Relaxed surfaces of W2S8Cs3Tl (Pc)

Miller indices refer to the conventional cell with roughly a = 7.0 Å, b = 12.5 Å, c = 9.8 Å, beta = 89.8°. A slab's termination, or an adsorbate's site, needn't be the most stable one. Unless it was free, the lattice is the bulk crystal's, which may come from another functional.

A (010) slab (6 Cs, 16 S, 2 Tl and 4 W atoms), relaxed in r2SCAN+rVV10:
28
Lattice="7.0264 0 0 0.0244 9.7656 0 0 0 26.4929" pbc="T T F"
S 1.751 3.111 8.122
S 5.326 3.212 8.143
Tl 6.864 0.47 8.247
Cs 3.527 6.294 8.636
S 0.022 7.112 8.706
S 3.657 0.121 8.812
W 3.553 2.311 9.046
W 0.032 7.449 10.868
S 3.532 2.87 11.177
S 0.038 9.628 11.243
Cs 0.028 3.388 11.387
S 1.8 6.53 11.76
S 5.295 6.532 11.769
Cs 3.551 9.475 12.314
Cs 3.539 4.592 14.179
S 1.787 1.647 14.733
S 5.283 1.649 14.723
Cs 0.04 8.271 15.106
S 0.026 4.745 15.25
S 3.544 7.752 15.316
W 0.02 2.566 15.625
W 3.566 7.194 17.447
S 3.67 5.004 17.681
S 0.01 2.229 17.787
Cs 3.515 1.411 17.857
Tl 6.876 5.353 18.246
S 1.763 7.994 18.371
S 5.339 8.095 18.35

A (010) slab (6 Cs, 16 S, 2 Tl and 4 W atoms), relaxed in r2SCAN+rVV10 with the first 14 atoms held:
28
Lattice="7.0264 0 0 0.0244 9.7656 0 0 0 26.8796" pbc="T T F"
W 3.573 7.275 11.319
S 7.027 2.166 11.629
S 3.629 5.106 11.635
Cs 3.509 1.514 11.715
Tl 6.926 5.191 12.241
S 5.356 8.155 12.205
S 1.798 8.111 12.253
Tl 6.914 0.308 14.639
S 1.786 3.228 14.627
S 5.343 3.272 14.675
S 3.617 0.223 15.245
Cs 3.521 6.397 15.164
S 7.039 7.049 15.251
W 3.56 2.393 15.56
Cs 3.529 4.547 8.104
S 1.78 1.645 8.583
S 5.272 1.644 8.573
S 0.015 4.759 9.149
S 3.547 7.762 9.173
Cs 0.05 8.357 9.185
W 0.01 2.562 9.464
W 0.022 7.445 17.416
S 3.535 2.88 17.707
Cs 0.038 3.474 17.694
S 0.028 9.641 17.731
S 1.792 6.528 18.296
S 5.284 6.527 18.306
Cs 3.542 9.43 18.776

A (010) slab (12 Cs, 32 S, 4 Tl and 8 W atoms), relaxed in r2SCAN+rVV10 with the first 30 atoms held:
56
Lattice="7.0264 0 0 0.0244 9.7656 0 0 0 38.9801" pbc="T T F"
Cs 3.54 9.445 12.253
Cs 3.527 4.562 14.24
S 1.772 1.61 14.64
S 5.278 1.613 14.63
Cs 0.042 8.234 15.085
S 0.015 4.691 15.188
S 3.544 7.757 15.24
W 0.009 2.52 15.527
W 3.573 7.275 17.369
S 7.027 2.166 17.679
S 3.629 5.106 17.685
Cs 3.509 1.514 17.766
Tl 6.926 5.191 18.291
S 1.798 8.111 18.303
S 5.356 8.155 18.255
Tl 6.914 0.308 20.689
S 1.786 3.228 20.677
S 5.343 3.272 20.725
Cs 3.521 6.397 21.214
S 3.617 0.223 21.295
S 7.039 7.049 21.301
W 3.56 2.393 21.611
W 0.022 7.403 23.453
S 3.531 2.875 23.74
S 0.027 9.573 23.792
Cs 0.03 3.351 23.895
S 1.785 6.493 24.34
S 5.29 6.495 24.35
Cs 3.54 9.445 24.74
Cs 3.527 4.562 26.727
S 1.763 3.119 8.098
S 5.339 3.188 8.137
Tl 6.868 0.441 8.254
Cs 3.521 6.277 8.633
S 7.036 7.076 8.705
S 3.639 0.113 8.786
W 3.554 2.303 9.03
W 0.021 7.412 10.867
S 3.526 2.859 11.162
S 0.026 9.593 11.231
Cs 0.026 3.36 11.363
S 1.789 6.495 11.762
S 5.284 6.496 11.772
S 1.777 1.612 27.218
S 5.271 1.613 27.208
Cs 0.038 8.243 27.617
S 0.014 4.71 27.749
S 3.538 7.742 27.818
W 0.009 2.529 28.113
W 3.566 7.185 29.95
S 3.652 4.996 30.194
Cs 3.509 1.394 30.347
S 7.024 2.193 30.275
Tl 6.88 5.323 30.726
S 5.352 8.071 30.843
S 1.775 8.002 30.882
